Relaxed structures from a DFT study of C2H6 adsorbed on bare InP(110)

They can include metastable forms and reference structures, such as a clean host or a free molecule. Learned potentials proposed many of the starting structures, and made any amorphous part.

A slab (C2H6In30P30), relaxed in r2SCAN+rVV10 with the first 24 atoms held:
68
Lattice="12.4857 0 0 0 11.7716 0 0 0 30" pbc="T T F"
P 2.082 1.655 5
P 6.243 1.657 5.001
P 10.404 1.655 5
P 2.081 7.543 5.002
P 6.243 7.545 5.001
P 10.405 7.543 5.002
In 0 0.414 5.651
In 4.163 0.413 5.651
In 8.323 0.413 5.651
In 0 6.3 5.651
In 4.162 6.301 5.651
In 8.323 6.301 5.651
In 2.083 2.927 7.23
In 6.243 2.928 7.231
In 10.403 2.927 7.23
In 2.08 8.813 7.234
In 6.243 8.815 7.232
In 10.406 8.813 7.234
P 0 4.403 7.308
P 4.162 4.407 7.311
P 8.323 4.407 7.311
P 0 10.293 7.313
P 4.161 10.292 7.313
P 8.325 10.292 7.313
In 0 0.011 9.391
In 4.163 0.01 9.392
In 8.324 0.012 9.39
P 2.082 1.508 9.389
P 6.243 1.509 9.389
P 10.405 1.509 9.389
In 0.001 5.894 9.387
In 4.162 5.897 9.389
In 8.325 5.896 9.39
P 2.081 7.395 9.391
P 6.244 7.395 9.39
P 10.407 7.394 9.392
In 2.082 2.927 11.545
In 6.246 2.924 11.548
In 10.407 2.924 11.549
P 0.001 4.405 11.465
P 4.164 4.403 11.463
P 8.327 4.403 11.466
In 2.082 8.815 11.547
In 6.247 8.815 11.546
In 10.402 8.817 11.548
P 0 10.293 11.472
P 4.164 10.292 11.473
P 8.325 10.298 11.465
In 0.001 0.417 13.131
In 4.166 0.416 13.132
In 0.002 6.3 13.123
In 4.157 6.295 13.121
In 8.327 6.296 13.124
In 8.325 0.389 13.169
P 2.084 1.658 13.779
P 6.245 1.661 13.777
P 10.408 1.659 13.778
P 2.082 7.542 13.779
P 6.241 7.531 13.773
P 10.406 7.54 13.778
H 7.938 10.079 14.702
C 8.121 10.382 15.743
H 8.681 11.324 15.77
H 8.782 9.614 16.149
H 6.179 11.28 16.099
H 6.256 9.553 16.456
C 6.812 10.49 16.508
H 6.991 10.724 17.558

A slab (C2H6In30P30), relaxed in r2SCAN+rVV10 with the first 24 atoms held:
68
Lattice="12.4857 0 0 0 11.7716 0 0 0 30" pbc="T T F"
P 2.082 1.655 5
P 6.243 1.657 5.001
P 10.404 1.655 5
P 2.081 7.543 5.002
P 6.243 7.545 5.001
P 10.405 7.543 5.002
In 0 0.414 5.651
In 4.163 0.413 5.651
In 8.323 0.413 5.651
In 0 6.3 5.651
In 4.162 6.301 5.651
In 8.323 6.301 5.651
In 2.083 2.927 7.23
In 6.243 2.928 7.231
In 10.403 2.927 7.23
In 2.08 8.813 7.234
In 6.243 8.815 7.232
In 10.406 8.813 7.234
P 0 4.403 7.308
P 4.162 4.407 7.311
P 8.323 4.407 7.311
P 0 10.293 7.313
P 4.161 10.292 7.313
P 8.325 10.292 7.313
In 0.001 0.01 9.392
In 4.162 0.012 9.39
In 8.323 0.01 9.392
P 2.081 1.509 9.389
P 6.243 1.509 9.389
P 10.405 1.507 9.389
In 0 5.894 9.387
In 4.161 5.896 9.39
In 8.324 5.897 9.389
P 2.08 7.394 9.392
P 6.242 7.395 9.39
P 10.405 7.395 9.391
In 2.08 2.923 11.55
In 6.241 2.925 11.547
In 10.405 2.927 11.545
P 0 4.405 11.466
P 4.16 4.403 11.466
P 8.323 4.402 11.462
In 2.085 8.817 11.548
In 6.24 8.815 11.546
In 10.405 8.815 11.547
P 0.001 10.293 11.472
P 4.163 10.297 11.465
P 8.323 10.292 11.473
In 0 0.417 13.131
In 8.322 0.417 13.132
In 0 6.3 13.123
In 4.16 6.296 13.124
In 8.331 6.294 13.12
In 4.163 0.389 13.168
P 2.08 1.658 13.778
P 6.243 1.663 13.776
P 10.404 1.658 13.779
P 2.081 7.54 13.778
P 6.247 7.53 13.772
P 10.405 7.541 13.779
H 4.577 10.08 14.696
C 4.401 10.379 15.739
H 3.841 11.321 15.773
H 3.742 9.61 16.147
H 6.345 11.278 16.085
H 6.271 9.548 16.435
C 5.715 10.485 16.495
H 5.544 10.714 17.547

A slab (C2H6In30P30), relaxed in r2SCAN+rVV10 with the first 24 atoms held:
68
Lattice="12.4857 0 0 0 11.7716 0 0 0 30" pbc="T T F"
P 2.082 1.655 5
P 6.243 1.657 5.001
P 10.404 1.655 5
P 2.081 7.543 5.002
P 6.243 7.545 5.001
P 10.405 7.543 5.002
In 0 0.414 5.651
In 4.163 0.413 5.651
In 8.323 0.413 5.651
In 0 6.3 5.651
In 4.162 6.301 5.651
In 8.323 6.301 5.651
In 2.083 2.927 7.23
In 6.243 2.928 7.231
In 10.403 2.927 7.23
In 2.08 8.813 7.234
In 6.243 8.815 7.232
In 10.406 8.813 7.234
P 0 4.403 7.308
P 4.162 4.407 7.311
P 8.323 4.407 7.311
P 0 10.293 7.313
P 4.161 10.292 7.313
P 8.325 10.292 7.313
In 0.001 0.013 9.39
In 4.162 0.01 9.391
In 8.324 0.012 9.39
P 2.082 1.51 9.391
P 6.243 1.509 9.389
P 10.405 1.511 9.39
In 0.002 5.892 9.388
In 4.162 5.897 9.389
In 8.322 5.896 9.391
P 2.08 7.394 9.391
P 6.243 7.395 9.39
P 10.406 7.391 9.39
In 2.086 2.931 11.549
In 6.24 2.93 11.545
In 10.405 2.93 11.547
P 0.002 4.406 11.471
P 4.163 4.411 11.463
P 8.323 4.407 11.471
In 10.405 8.813 11.545
P 0.001 10.29 11.464
P 4.162 10.289 11.468
P 8.323 10.29 11.465
In 2.082 8.81 11.552
In 6.243 8.809 11.551
In 4.162 0.412 13.126
In 8.327 0.413 13.123
In 12.482 0.41 13.122
In 0.002 6.304 13.128
In 8.323 6.303 13.13
In 4.162 6.275 13.165
P 2.078 1.649 13.776
P 6.245 1.653 13.775
P 10.405 1.657 13.778
P 2.082 7.544 13.78
P 6.244 7.544 13.779
P 10.405 7.545 13.778
H 4.49 4.165 14.752
H 2.934 4.557 15.504
C 4.006 4.467 15.692
H 4.387 5.448 15.991
H 3.901 2.446 16.456
C 4.296 3.417 16.757
H 5.369 3.306 16.918
H 3.835 3.69 17.707

A slab (C2H6In30P30), relaxed in r2SCAN+rVV10 with the first 24 atoms held:
68
Lattice="12.4857 0 0 0 11.7716 0 0 0 30" pbc="T T F"
P 2.082 1.655 5
P 6.243 1.657 5.001
P 10.404 1.655 5
P 2.081 7.543 5.002
P 6.243 7.545 5.001
P 10.405 7.543 5.002
In 0 0.414 5.651
In 4.163 0.413 5.651
In 8.323 0.413 5.651
In 0 6.3 5.651
In 4.162 6.301 5.651
In 8.323 6.301 5.651
In 2.083 2.927 7.23
In 6.243 2.928 7.231
In 10.403 2.927 7.23
In 2.08 8.813 7.234
In 6.243 8.815 7.232
In 10.406 8.813 7.234
P 0 4.403 7.308
P 4.162 4.407 7.311
P 8.323 4.407 7.311
P 0 10.293 7.313
P 4.161 10.292 7.313
P 8.325 10.292 7.313
In 4.163 0.01 9.392
In 8.323 0.01 9.392
In 12.484 0.01 9.392
P 2.081 1.506 9.388
P 6.243 1.509 9.389
P 10.404 1.509 9.389
In 0 5.895 9.386
In 4.161 5.898 9.388
In 8.323 5.896 9.389
P 2.08 7.395 9.391
P 6.243 7.395 9.39
P 10.405 7.394 9.391
In 2.081 2.927 11.543
In 6.242 2.925 11.549
In 10.404 2.925 11.549
P 0 4.403 11.461
P 4.162 4.404 11.462
P 8.323 4.404 11.466
In 2.08 8.816 11.548
In 6.245 8.815 11.547
In 10.401 8.815 11.548
P 4.162 10.292 11.473
P 8.323 10.296 11.468
P 12.484 10.293 11.473
In 4.163 0.419 13.13
In 12.484 0.42 13.13
In 0.004 6.294 13.12
In 4.156 6.296 13.121
In 8.323 6.297 13.124
In 8.323 0.393 13.164
P 2.08 1.661 13.777
P 6.242 1.661 13.778
P 10.404 1.662 13.778
P 2.08 7.541 13.778
P 6.238 7.533 13.775
P 10.409 7.532 13.775
H 7.546 10.189 14.931
H 9.311 10.299 15.128
C 8.353 10.354 15.656
H 8.246 11.357 16.078
H 8.406 8.291 16.306
C 8.288 9.284 16.74
H 7.329 9.312 17.259
H 9.08 9.427 17.476
